Relaxed structures from a DFT study of these cases:
- the reaction HfI4 → HfI3* + I* on amorphous Si3N4 with 4.3 NH2 and 4.3 NH per nm²
- the reaction N-H* + HfI4 → N-HfI3* + HI on amorphous Si3N4 with 4.3 NH2 and 4.3 NH per nm²
- HfI4 adsorbed on amorphous Si3N4 with 4.3 NH2 and 4.3 NH per nm²

They can include metastable forms and reference structures, such as a clean host or a free molecule. Learned potentials proposed many of the starting structures, and made any amorphous part.

A slab (H28HfI4N46Si31), relaxed in r2SCAN+rVV10 with the first 39 atoms held:
110
Lattice="10.7284 0 0 0.5929 10.8538 0 0 0 27.5" pbc="T T F"
H 2.188 4.547 6
H 5.754 2.33 6.18
H 10.494 4.26 6.169
H 3.997 7.335 6.398
H 6.981 8.052 6.418
H 3.483 2.948 6.589
H 6.258 10.457 6.727
H 5.228 4.858 6.786
Si 1.007 4.578 6.898
H 1.956 8.568 7.009
H 10.335 1.802 7.178
N 3.734 6.919 7.282
Si 5.192 1.868 7.478
N 3.711 2.662 7.536
N 8.811 6.255 7.483
H 2.967 10.382 7.474
N 5.474 0.144 7.553
H 8.732 0.884 7.606
H 11.187 8.916 7.608
N 0.959 6.191 7.706
Si 7.428 7.49 7.714
N 8.138 0.096 7.828
Si 4.791 5.75 7.882
Si 2.231 7.385 7.867
N 10.335 8.554 8.019
N 1.193 3.546 8.276
Si 10.277 6.88 8.401
N 3.258 10.443 8.433
Si 10.619 2.415 8.501
N 6.178 6.616 8.522
Si 6.696 0.455 8.708
N 6.376 2.136 8.84
Si 2.89 3.427 8.774
Si 9.291 9.658 8.783
Si 8.696 4.95 8.914
N 7.897 8.588 8.904
N 9.094 3.269 8.985
N 3.942 4.813 9.137
N 2.371 7.853 9.543
N 0.54 1.128 9.548
Si 2.26 0.801 9.61
Si 3.475 9.261 9.643
Si 7.501 3.03 9.832
N 9.798 5.97 9.782
N 7.27 4.737 9.878
N 3.071 2.264 10.002
N 4.978 8.655 10.026
Si 6.646 8.91 10.042
Si 6.429 6.196 10.215
N 7.101 10.53 10.343
N 9.648 10.499 10.316
Si 3.911 5.095 10.826
N 3.399 10.578 10.837
Si 10.528 0.245 10.873
Si 1.954 7.063 11.104
N 7.039 7.582 11.091
N 5.01 6.278 11.229
N 2.284 5.34 11.28
N 7.809 2.47 11.448
Si 10.016 5.756 11.44
Si 8.417 10.34 11.514
Si 3.659 2.448 11.625
N 4.61 3.8 11.616
Si 4.723 7.926 11.625
N 0.989 9.687 11.626
N 10.513 4.119 11.785
N 11.097 7.066 11.766
N 3.044 7.979 12.129
N 4.758 1.274 12.233
N 10.478 1.351 12.229
Si 4.444 10.693 12.222
Si 9.433 2.784 12.264
Si 1.421 4.253 12.386
Si 10.609 8.595 12.424
N 8.93 8.866 12.367
H 5.108 3.997 12.485
N 8.685 6 12.478
Si 6.481 1.801 12.553
N 2.203 2.684 12.58
Si 7.894 7.5 12.572
N 5.303 9.264 12.588
N 7.418 0.416 12.892
Si 2.154 9.301 12.864
Si 1.245 1.383 13.143
H 8.647 5.378 13.276
N 2.995 10.802 13.389
H 5.496 9.111 13.572
H 7.852 10.714 13.724
N 6.241 2.975 13.761
N 9.123 3.193 13.915
N 0.815 8.856 13.876
N 1.305 4.805 14.012
H 7.046 3.492 14.084
N 7.09 7.499 14.066
H 1.001 5.759 14.165
H 9.895 3.695 14.346
H 6.624 6.687 14.437
H 8.753 2.493 14.544
H 5.574 2.79 14.502
H 2.092 4.605 14.621
H 0.884 8.252 14.681
H 7.029 8.283 14.7
N 0.897 1.393 14.879
H 10.773 0.873 15.088
H 0.837 2.296 15.342
Hf 2.718 0.164 15.684
I 3.513 8.166 15.745
I 6.155 10.729 15.956
I 3.475 2.853 16.301
I 1.775 10.833 17.941

A slab (H28HfI4N46Si31), relaxed in r2SCAN+rVV10 with the first 39 atoms held:
110
Lattice="10.7284 0 0 0.5929 10.8538 0 0 0 27.5" pbc="T T F"
H 2.188 4.547 6
H 5.754 2.33 6.18
H 10.494 4.26 6.169
H 3.997 7.335 6.398
H 6.981 8.052 6.418
H 3.483 2.948 6.589
H 6.258 10.457 6.727
H 5.228 4.858 6.786
Si 1.007 4.578 6.898
H 1.956 8.568 7.009
H 10.335 1.802 7.178
N 3.734 6.919 7.282
Si 5.192 1.868 7.478
N 3.711 2.662 7.536
N 8.811 6.255 7.483
H 2.967 10.382 7.474
N 5.474 0.144 7.553
H 8.732 0.884 7.606
H 11.187 8.916 7.608
N 0.959 6.191 7.706
Si 7.428 7.49 7.714
N 8.138 0.096 7.828
Si 4.791 5.75 7.882
Si 2.231 7.385 7.867
N 10.335 8.554 8.019
N 1.193 3.546 8.276
Si 10.277 6.88 8.401
N 3.258 10.443 8.433
Si 10.619 2.415 8.501
N 6.178 6.616 8.522
Si 6.696 0.455 8.708
N 6.376 2.136 8.84
Si 2.89 3.427 8.774
Si 9.291 9.658 8.783
Si 8.696 4.95 8.914
N 7.897 8.588 8.904
N 9.094 3.269 8.985
N 3.942 4.813 9.137
N 2.371 7.853 9.543
Si 2.26 0.789 9.621
N 0.541 1.14 9.553
Si 3.486 9.252 9.633
Si 7.493 3.033 9.844
N 9.797 5.979 9.793
N 7.277 4.746 9.886
N 3.078 2.251 9.992
N 4.987 8.637 9.983
Si 6.64 8.931 10.034
Si 6.432 6.203 10.22
N 7.094 10.541 10.341
N 9.621 10.543 10.3
Si 3.926 5.081 10.826
N 3.4 10.547 10.846
Si 10.497 0.283 10.864
Si 1.973 7.03 11.082
N 6.989 7.622 11.139
N 5.02 6.266 11.231
N 2.293 5.315 11.273
N 7.78 2.491 11.471
Si 10.019 5.766 11.456
N 0.948 9.688 11.549
Si 8.412 10.34 11.512
Si 3.659 2.442 11.614
N 4.631 3.784 11.609
Si 4.768 7.93 11.599
N 10.498 4.129 11.817
N 0.401 7.053 11.793
N 3.072 7.964 12.054
N 4.743 1.269 12.225
N 10.457 1.36 12.247
Si 9.407 2.792 12.285
N 8.99 8.866 12.335
Si 4.412 10.707 12.291
Si 1.421 4.243 12.389
Si 10.654 8.596 12.411
H 5.095 3.983 12.494
N 8.697 6.041 12.502
Si 6.451 1.778 12.57
N 2.207 2.687 12.558
Si 7.919 7.546 12.584
Si 2.213 9.337 12.644
N 5.243 9.271 12.605
N 7.333 0.356 12.879
Si 1.244 1.398 13.157
H 8.566 5.364 13.245
N 2.88 10.794 13.323
H 5.776 9.128 13.459
H 7.578 0 13.799
N 6.185 2.889 13.831
N 1.008 8.8 13.846
N 9.064 3.205 13.929
N 1.318 4.785 14.023
N 7.122 7.745 14.078
H 6.949 3.436 14.198
H 0.839 5.658 14.198
H 1.214 7.929 14.327
H 9.831 3.692 14.384
H 5.504 2.625 14.535
H 6.486 7.072 14.481
H 8.671 2.506 14.55
H 2.17 4.778 14.572
H 7.6 8.271 14.799
N 0.835 1.528 14.869
H 10.594 1.752 15.066
H 1.443 2.178 15.364
Hf 1.968 10.256 15.641
I 3.516 7.866 15.762
I 9.724 10.374 15.932
I 3.876 0.905 16.07
I 1.83 10.333 18.365

A slab (H28HfI4N46Si31), relaxed in r2SCAN+rVV10 with the first 39 atoms held:
110
Lattice="10.7284 0 0 0.5929 10.8538 0 0 0 27.5" pbc="T T F"
H 2.188 4.547 6
H 5.754 2.33 6.18
H 10.494 4.26 6.169
H 3.997 7.335 6.398
H 6.981 8.052 6.418
H 3.483 2.948 6.589
H 6.258 10.457 6.727
H 5.228 4.858 6.786
Si 1.007 4.578 6.898
H 1.956 8.568 7.009
H 10.335 1.802 7.178
N 3.734 6.919 7.282
Si 5.192 1.868 7.478
N 3.711 2.662 7.536
N 8.811 6.255 7.483
H 2.967 10.382 7.474
N 5.474 0.144 7.553
H 8.732 0.884 7.606
H 11.187 8.916 7.608
N 0.959 6.191 7.706
Si 7.428 7.49 7.714
N 8.138 0.096 7.828
Si 4.791 5.75 7.882
Si 2.231 7.385 7.867
N 10.335 8.554 8.019
N 1.193 3.546 8.276
Si 10.277 6.88 8.401
N 3.258 10.443 8.433
Si 10.619 2.415 8.501
N 6.178 6.616 8.522
Si 6.696 0.455 8.708
N 6.376 2.136 8.84
Si 2.89 3.427 8.774
Si 9.291 9.658 8.783
Si 8.696 4.95 8.914
N 7.897 8.588 8.904
N 9.094 3.269 8.985
N 3.942 4.813 9.137
N 2.371 7.853 9.543
Si 2.264 0.792 9.617
N 0.539 1.134 9.552
Si 3.499 9.252 9.616
Si 7.497 3.034 9.84
N 9.799 5.976 9.792
N 7.274 4.744 9.884
N 3.052 2.271 10.019
N 4.988 8.615 9.987
Si 6.643 8.916 10.041
Si 6.43 6.203 10.219
N 7.097 10.533 10.334
N 9.64 10.519 10.312
Si 3.914 5.091 10.831
N 3.443 10.545 10.792
Si 10.512 0.284 10.88
Si 1.97 7.05 11.102
N 7.033 7.597 11.116
N 5.015 6.276 11.239
N 2.289 5.331 11.305
N 7.791 2.496 11.467
Si 10.021 5.763 11.454
Si 8.41 10.341 11.506
N 4.608 3.797 11.628
Si 4.733 7.936 11.609
N 0.97 9.706 11.608
Si 3.632 2.455 11.65
N 10.505 4.131 11.821
N 0.389 7.07 11.785
N 3.049 7.979 12.119
N 4.748 1.286 12.228
Si 4.424 10.71 12.23
N 10.475 1.364 12.256
Si 9.427 2.787 12.292
Si 1.412 4.25 12.43
Si 10.637 8.604 12.394
N 8.971 8.878 12.368
Si 6.454 1.794 12.544
H 5.084 4.01 12.503
N 8.708 6.034 12.513
N 2.199 2.695 12.645
Si 7.915 7.532 12.581
N 5.282 9.279 12.564
Si 2.215 9.371 12.757
N 7.342 0.382 12.857
Si 1.262 1.335 13.206
N 2.973 10.838 13.247
H 8.607 5.374 13.275
H 5.724 9.116 13.465
N 6.212 2.904 13.823
H 8.042 10.809 13.77
N 9.09 3.184 13.943
N 0.928 8.807 13.898
N 1.26 4.805 14.054
N 7.082 7.692 14.069
H 7.012 3.403 14.187
H 0.702 5.62 14.275
H 1.155 7.896 14.303
H 9.851 3.685 14.393
H 6.54 6.929 14.449
H 5.553 2.652 14.545
H 8.733 2.458 14.558
H 2.067 4.782 14.662
H 7.572 8.172 14.815
N 0.765 1.171 14.911
H 10.703 1.742 15.198
H 1.54 1.43 15.523
I 3.567 8.792 16.012
Hf 0.928 9.813 15.999
I 9 10.837 16.096
I 10.609 7.386 16.873
I 0.92 0.308 18.324

A slab (H28HfI4N46Si31), relaxed in r2SCAN+rVV10 with the first 39 atoms held:
110
Lattice="10.7284 0 0 0.5929 10.8538 0 0 0 27.5" pbc="T T F"
H 2.188 4.547 6
H 5.754 2.33 6.18
H 10.494 4.26 6.169
H 3.997 7.335 6.398
H 6.981 8.052 6.418
H 3.483 2.948 6.589
H 6.258 10.457 6.727
H 5.228 4.858 6.786
Si 1.007 4.578 6.898
H 1.956 8.568 7.009
H 10.335 1.802 7.178
N 3.734 6.919 7.282
Si 5.192 1.868 7.478
N 3.711 2.662 7.536
N 8.811 6.255 7.483
H 2.967 10.382 7.474
N 5.474 0.144 7.553
H 8.732 0.884 7.606
H 11.187 8.916 7.608
N 0.959 6.191 7.706
Si 7.428 7.49 7.714
N 8.138 0.096 7.828
Si 4.791 5.75 7.882
Si 2.231 7.385 7.867
N 10.335 8.554 8.019
N 1.193 3.546 8.276
Si 10.277 6.88 8.401
N 3.258 10.443 8.433
Si 10.619 2.415 8.501
N 6.178 6.616 8.522
Si 6.696 0.455 8.708
N 6.376 2.136 8.84
Si 2.89 3.427 8.774
Si 9.291 9.658 8.783
Si 8.696 4.95 8.914
N 7.897 8.588 8.904
N 9.094 3.269 8.985
N 3.942 4.813 9.137
N 2.371 7.853 9.543
Si 2.253 0.791 9.62
N 0.532 1.135 9.569
Si 3.488 9.26 9.63
Si 7.493 3.033 9.842
N 9.804 5.95 9.786
N 7.273 4.745 9.886
N 3.075 2.253 9.99
N 4.983 8.634 10.001
Si 6.642 8.921 10.041
Si 6.432 6.205 10.22
N 7.103 10.535 10.34
N 9.649 10.504 10.324
Si 3.928 5.092 10.822
N 3.395 10.548 10.824
Si 10.506 0.295 10.916
Si 1.966 7.052 11.076
N 7.032 7.602 11.114
N 5.017 6.283 11.243
N 2.302 5.342 11.274
N 7.776 2.48 11.465
Si 10.025 5.751 11.455
Si 8.413 10.341 11.517
Si 3.644 2.451 11.616
N 4.635 3.787 11.593
Si 4.722 7.943 11.615
N 11.098 7.086 11.69
N 0.931 9.723 11.701
N 10.518 4.133 11.878
N 3.035 7.983 12.105
N 4.723 1.269 12.236
N 10.464 1.378 12.279
Si 9.41 2.79 12.306
Si 4.367 10.71 12.28
Si 1.454 4.278 12.408
Si 10.613 8.563 12.386
N 8.957 8.872 12.393
Si 6.433 1.783 12.547
H 5.093 3.996 12.477
N 8.709 6.032 12.508
N 2.217 2.705 12.568
Si 7.905 7.519 12.58
N 5.243 9.28 12.596
Si 2.19 9.349 12.796
N 7.343 0.384 12.878
Si 1.254 1.429 13.242
H 8.642 5.384 13.286
N 2.91 10.824 13.338
H 5.704 9.108 13.485
N 6.165 2.883 13.826
H 7.976 10.757 13.767
N 8.973 3.186 13.937
N 1.483 5.157 13.897
H 1.234 7.521 13.947
N 0.963 8.522 13.904
N 7.059 7.662 14.063
H 6.919 3.438 14.203
H 2.396 5.5 14.179
H 8.558 2.41 14.446
H 6.491 6.903 14.412
H 5.424 2.698 14.484
H 9.808 3.433 14.459
H 1.066 4.707 14.704
N 0.786 1.92 14.817
H 7.558 8.103 14.827
H 10.734 1.423 15.234
H 1.538 1.933 15.495
I 3.607 7.629 15.829
I 9.392 10.274 15.976
Hf 1.04 8.767 16.075
I 10.595 6.605 17.171
I 2.062 10.572 17.859

A slab (H28HfI4N46Si31), relaxed in r2SCAN+rVV10 with the first 39 atoms held:
110
Lattice="10.7284 0 0 0.5929 10.8538 0 0 0 27.5" pbc="T T F"
H 2.188 4.547 6
H 5.754 2.33 6.18
H 10.494 4.26 6.169
H 3.997 7.335 6.398
H 6.981 8.052 6.418
H 3.483 2.948 6.589
H 6.258 10.457 6.727
H 5.228 4.858 6.786
Si 1.007 4.578 6.898
H 1.956 8.568 7.009
H 10.335 1.802 7.178
N 3.734 6.919 7.282
Si 5.192 1.868 7.478
N 3.711 2.662 7.536
N 8.811 6.255 7.483
H 2.967 10.382 7.474
N 5.474 0.144 7.553
H 8.732 0.884 7.606
H 11.187 8.916 7.608
N 0.959 6.191 7.706
Si 7.428 7.49 7.714
N 8.138 0.096 7.828
Si 4.791 5.75 7.882
Si 2.231 7.385 7.867
N 10.335 8.554 8.019
N 1.193 3.546 8.276
Si 10.277 6.88 8.401
N 3.258 10.443 8.433
Si 10.619 2.415 8.501
N 6.178 6.616 8.522
Si 6.696 0.455 8.708
N 6.376 2.136 8.84
Si 2.89 3.427 8.774
Si 9.291 9.658 8.783
Si 8.696 4.95 8.914
N 7.897 8.588 8.904
N 9.094 3.269 8.985
N 3.942 4.813 9.137
N 2.371 7.853 9.543
Si 2.253 0.791 9.621
N 0.532 1.136 9.568
Si 3.488 9.259 9.63
Si 7.493 3.033 9.842
N 9.804 5.95 9.786
N 7.274 4.745 9.886
N 3.075 2.254 9.991
N 4.983 8.634 10.001
Si 6.642 8.921 10.041
Si 6.432 6.205 10.22
N 7.103 10.535 10.339
N 9.649 10.504 10.324
Si 3.929 5.092 10.823
N 3.394 10.547 10.824
Si 10.506 0.296 10.915
Si 1.967 7.052 11.077
N 7.031 7.603 11.115
N 5.017 6.283 11.243
N 2.304 5.342 11.277
N 7.777 2.479 11.464
Si 10.025 5.752 11.455
Si 8.413 10.341 11.516
Si 3.644 2.452 11.617
N 4.638 3.786 11.592
Si 4.723 7.942 11.615
N 11.097 7.088 11.686
N 0.931 9.724 11.702
N 10.517 4.134 11.878
N 3.035 7.985 12.104
N 4.722 1.269 12.237
N 10.466 1.379 12.278
Si 9.41 2.789 12.305
Si 4.366 10.71 12.281
Si 1.452 4.281 12.41
Si 10.613 8.563 12.385
N 8.957 8.873 12.392
Si 6.433 1.782 12.545
H 5.093 3.995 12.479
N 8.71 6.033 12.509
N 2.219 2.71 12.57
Si 7.906 7.521 12.58
N 5.242 9.28 12.598
Si 2.19 9.349 12.795
N 7.343 0.384 12.877
Si 1.256 1.432 13.242
H 8.638 5.382 13.284
N 2.908 10.824 13.34
H 5.704 9.107 13.487
N 6.168 2.885 13.823
H 7.97 10.754 13.765
N 8.972 3.182 13.937
N 1.463 5.166 13.895
H 1.237 7.515 13.939
N 0.964 8.517 13.902
N 7.061 7.663 14.065
H 6.929 3.433 14.197
H 2.377 5.467 14.219
H 8.558 2.401 14.44
H 6.502 6.899 14.418
H 5.443 2.684 14.494
H 9.812 3.414 14.46
H 0.979 4.756 14.684
N 0.788 1.936 14.813
H 7.561 8.109 14.825
H 10.764 1.415 15.252
H 1.549 1.992 15.48
I 3.603 7.607 15.834
I 9.401 10.282 15.971
Hf 1.042 8.762 16.069
I 10.583 6.613 17.178
I 2.08 10.583 17.829

A slab (H28HfI4N46Si31), relaxed in r2SCAN+rVV10 with the first 39 atoms held:
110
Lattice="10.7284 0 0 0.5929 10.8538 0 0 0 27.5" pbc="T T F"
H 2.188 4.547 6
H 5.754 2.33 6.18
H 10.494 4.26 6.169
H 3.997 7.335 6.398
H 6.981 8.052 6.418
H 3.483 2.948 6.589
H 6.258 10.457 6.727
H 5.228 4.858 6.786
Si 1.007 4.578 6.898
H 1.956 8.568 7.009
H 10.335 1.802 7.178
N 3.734 6.919 7.282
Si 5.192 1.868 7.478
N 3.711 2.662 7.536
N 8.811 6.255 7.483
H 2.967 10.382 7.474
N 5.474 0.144 7.553
H 8.732 0.884 7.606
H 11.187 8.916 7.608
N 0.959 6.191 7.706
Si 7.428 7.49 7.714
N 8.138 0.096 7.828
Si 4.791 5.75 7.882
Si 2.231 7.385 7.867
N 10.335 8.554 8.019
N 1.193 3.546 8.276
Si 10.277 6.88 8.401
N 3.258 10.443 8.433
Si 10.619 2.415 8.501
N 6.178 6.616 8.522
Si 6.696 0.455 8.708
N 6.376 2.136 8.84
Si 2.89 3.427 8.774
Si 9.291 9.658 8.783
Si 8.696 4.95 8.914
N 7.897 8.588 8.904
N 9.094 3.269 8.985
N 3.942 4.813 9.137
N 2.371 7.853 9.543
Si 2.196 0.772 9.606
N 0.496 1.14 9.56
Si 3.475 9.241 9.604
Si 7.497 3.039 9.843
N 9.802 5.985 9.792
N 7.273 4.754 9.883
N 3.069 2.205 9.991
N 4.991 8.701 10.031
Si 6.646 8.955 10.039
Si 6.418 6.209 10.228
N 9.637 10.524 10.305
N 7.114 10.556 10.351
Si 3.947 5.054 10.835
N 3.179 10.487 10.812
Si 10.474 0.295 10.906
Si 2.005 7.054 11.117
N 5.009 6.27 11.242
N 6.94 7.648 11.174
N 2.331 5.336 11.303
Si 10.064 5.784 11.45
N 7.82 2.512 11.47
Si 8.43 10.323 11.52
Si 3.685 2.333 11.619
N 4.641 3.711 11.57
Si 4.815 7.972 11.638
N 10.552 4.147 11.807
N 0.434 7.071 11.812
N 0.891 9.742 11.751
N 3.091 8.048 12.036
Si 2.521 9.661 12.123
N 10.48 1.396 12.272
Si 9.449 2.834 12.287
N 8.991 8.849 12.309
N 4.777 1.235 12.37
Si 1.472 4.25 12.398
H 5.114 3.918 12.452
N 8.709 6.025 12.463
Si 6.52 1.808 12.586
N 2.245 2.674 12.58
Si 7.947 7.534 12.577
Si 10.67 8.57 12.55
N 5.286 9.2 12.83
N 7.41 0.383 12.887
Si 1.263 1.423 13.189
H 8.626 5.376 13.237
Si 4.767 10.758 13.301
N 2.889 10.772 13.434
H 5.868 8.776 13.572
H 7.644 0.018 13.807
N 6.302 3.002 13.788
N 9.143 3.262 13.937
N 1.391 4.8 14.031
H 7.105 3.55 14.066
N 7.207 7.658 14.12
H 1.169 5.781 14.16
N 0.527 8.648 14.157
H 9.918 3.769 14.358
H 8.769 2.572 14.581
H 5.708 2.769 14.572
H 2.215 4.621 14.594
H 6.733 6.89 14.574
H 11.067 7.81 14.706
H 7.652 8.263 14.801
N 0.866 1.446 14.898
H 10.726 1.865 15.21
Hf 1.523 10.004 15.341
H 1.614 1.8 15.495
I 4.876 0.264 15.635
I 3.232 7.778 15.849
I 9.513 10.602 16.161
I 2.133 10.786 17.971

A slab (H28N46Si31), relaxed in r2SCAN+rVV10 with the first 39 atoms held:
105
Lattice="10.7284 0 0 0.5929 10.8538 0 0 0 27.5" pbc="T T F"
H 2.188 4.547 6
H 5.754 2.33 6.18
H 10.494 4.26 6.169
H 3.997 7.335 6.398
H 6.981 8.052 6.418
H 3.483 2.948 6.589
H 6.258 10.457 6.727
H 5.228 4.858 6.786
Si 1.007 4.578 6.898
H 1.956 8.568 7.009
H 10.335 1.802 7.178
N 3.734 6.919 7.282
Si 5.192 1.868 7.478
N 3.711 2.662 7.536
N 8.811 6.255 7.483
H 2.967 10.382 7.474
N 5.474 0.144 7.553
H 8.732 0.884 7.606
H 11.187 8.916 7.608
N 0.959 6.191 7.706
Si 7.428 7.49 7.714
N 8.138 0.096 7.828
Si 4.791 5.75 7.882
Si 2.231 7.385 7.867
N 10.335 8.554 8.019
N 1.193 3.546 8.276
Si 10.277 6.88 8.401
N 3.258 10.443 8.433
Si 10.619 2.415 8.501
N 6.178 6.616 8.522
Si 6.696 0.455 8.708
N 6.376 2.136 8.84
Si 2.89 3.427 8.774
Si 9.291 9.658 8.783
Si 8.696 4.95 8.914
N 7.897 8.588 8.904
N 9.094 3.269 8.985
N 3.942 4.813 9.137
N 2.371 7.853 9.543
Si 2.261 0.795 9.617
N 0.54 1.138 9.561
Si 3.485 9.262 9.629
Si 7.499 3.027 9.839
N 9.797 5.968 9.783
N 7.276 4.739 9.895
N 3.079 2.261 9.997
N 4.979 8.625 10
Si 6.639 8.917 10.04
Si 6.424 6.198 10.214
N 7.103 10.53 10.345
N 9.648 10.522 10.318
Si 3.923 5.092 10.825
N 3.427 10.559 10.808
Si 10.531 0.269 10.905
Si 1.963 7.063 11.103
N 7.039 7.587 11.095
N 5.013 6.283 11.249
N 2.299 5.339 11.284
Si 10.028 5.744 11.438
N 7.795 2.453 11.458
Si 8.426 10.339 11.51
Si 3.657 2.449 11.622
N 4.643 3.788 11.594
Si 4.699 7.943 11.614
N 0.961 9.673 11.609
N 10.511 4.111 11.788
N 11.107 7.046 11.762
N 3.033 7.985 12.145
N 4.74 1.268 12.246
N 10.505 1.355 12.278
Si 9.448 2.757 12.273
Si 4.376 10.704 12.266
Si 1.429 4.238 12.368
Si 10.634 8.572 12.422
N 8.956 8.861 12.376
Si 6.455 1.773 12.543
H 5.11 4.004 12.471
N 8.729 6.025 12.516
Si 7.915 7.509 12.542
N 2.224 2.708 12.577
N 5.266 9.275 12.582
Si 2.14 9.359 12.835
N 7.391 0.389 12.901
H 8.531 5.305 13.199
Si 1.307 1.398 13.276
N 2.941 10.811 13.317
H 5.731 9.105 13.467
H 7.86 10.67 13.723
N 6.213 2.891 13.819
N 9.064 3.218 13.911
N 0.858 8.803 13.876
N 1.298 4.838 13.999
N 7.028 7.618 14.035
H 0.987 5.8 14.07
H 7.023 3.36 14.204
H 9.846 3.738 14.303
H 6.441 6.824 14.264
H 8.869 2.434 14.524
H 5.486 2.698 14.49
H 2.14 4.728 14.552
H 0.97 8.124 14.614
H 7.607 7.827 14.838
N 1.026 1.74 14.925
H 0.667 2.638 15.206
H 0.693 0.991 15.514

A slab (H28N46Si31), relaxed in r2SCAN+rVV10 with the first 39 atoms held:
105
Lattice="10.7284 0 0 0.5929 10.8538 0 0 0 27.5" pbc="T T F"
H 2.188 4.547 6
H 5.754 2.33 6.18
H 10.494 4.26 6.169
H 3.997 7.335 6.398
H 6.981 8.052 6.418
H 3.483 2.948 6.589
H 6.258 10.457 6.727
H 5.228 4.858 6.786
Si 1.007 4.578 6.898
H 1.956 8.568 7.009
H 10.335 1.802 7.178
N 3.734 6.919 7.282
Si 5.192 1.868 7.478
N 3.711 2.662 7.536
N 8.811 6.255 7.483
H 2.967 10.382 7.474
N 5.474 0.144 7.553
H 8.732 0.884 7.606
H 11.187 8.916 7.608
N 0.959 6.191 7.706
Si 7.428 7.49 7.714
N 8.138 0.096 7.828
Si 4.791 5.75 7.882
Si 2.231 7.385 7.867
N 10.335 8.554 8.019
N 1.193 3.546 8.276
Si 10.277 6.88 8.401
N 3.258 10.443 8.433
Si 10.619 2.415 8.501
N 6.178 6.616 8.522
Si 6.696 0.455 8.708
N 6.376 2.136 8.84
Si 2.89 3.427 8.774
Si 9.291 9.658 8.783
Si 8.696 4.95 8.914
N 7.897 8.588 8.904
N 9.094 3.269 8.985
N 3.942 4.813 9.137
N 2.371 7.853 9.543
Si 2.261 0.795 9.617
N 0.538 1.134 9.558
Si 3.487 9.26 9.627
Si 7.498 3.029 9.837
N 9.797 5.967 9.785
N 7.273 4.739 9.89
N 3.067 2.266 10.008
N 4.98 8.624 9.998
Si 6.639 8.916 10.04
Si 6.424 6.198 10.215
N 7.101 10.53 10.345
N 9.645 10.518 10.316
Si 3.916 5.095 10.824
N 3.431 10.558 10.805
Si 10.526 0.266 10.896
Si 1.964 7.064 11.101
N 7.038 7.587 11.097
N 5.012 6.282 11.247
N 2.291 5.34 11.268
Si 10.036 5.743 11.442
N 7.791 2.458 11.457
Si 8.424 10.338 11.51
Si 3.645 2.451 11.636
N 4.626 3.793 11.605
Si 4.702 7.942 11.613
N 0.966 9.68 11.61
N 10.527 4.111 11.798
N 11.111 7.051 11.762
N 3.035 7.988 12.145
N 4.742 1.272 12.246
N 10.483 1.357 12.264
Si 9.441 2.777 12.272
Si 4.383 10.704 12.259
Si 1.444 4.258 12.396
Si 10.637 8.575 12.422
N 8.959 8.863 12.375
Si 6.454 1.778 12.538
H 5.098 4.015 12.476
N 8.723 6.017 12.504
Si 7.922 7.505 12.54
N 2.221 2.703 12.616
N 5.269 9.275 12.581
Si 2.148 9.365 12.838
N 7.387 0.391 12.9
Si 1.263 1.385 13.241
H 8.61 5.335 13.246
N 2.954 10.826 13.312
H 5.757 9.112 13.455
H 7.841 10.667 13.717
N 6.212 2.892 13.817
N 9.048 3.227 13.906
N 0.86 8.813 13.874
N 1.388 4.958 13.974
H 1.385 5.966 14.024
N 7.043 7.632 14.037
H 6.986 3.431 14.178
H 6.432 6.858 14.267
H 9.888 3.574 14.367
H 8.693 2.462 14.468
H 5.464 2.734 14.472
H 0.954 8.154 14.633
H 2.005 4.563 14.667
H 7.638 7.815 14.835
N 0.753 1.718 14.854
H 10.652 1.205 15.124
H 1.472 1.523 15.538
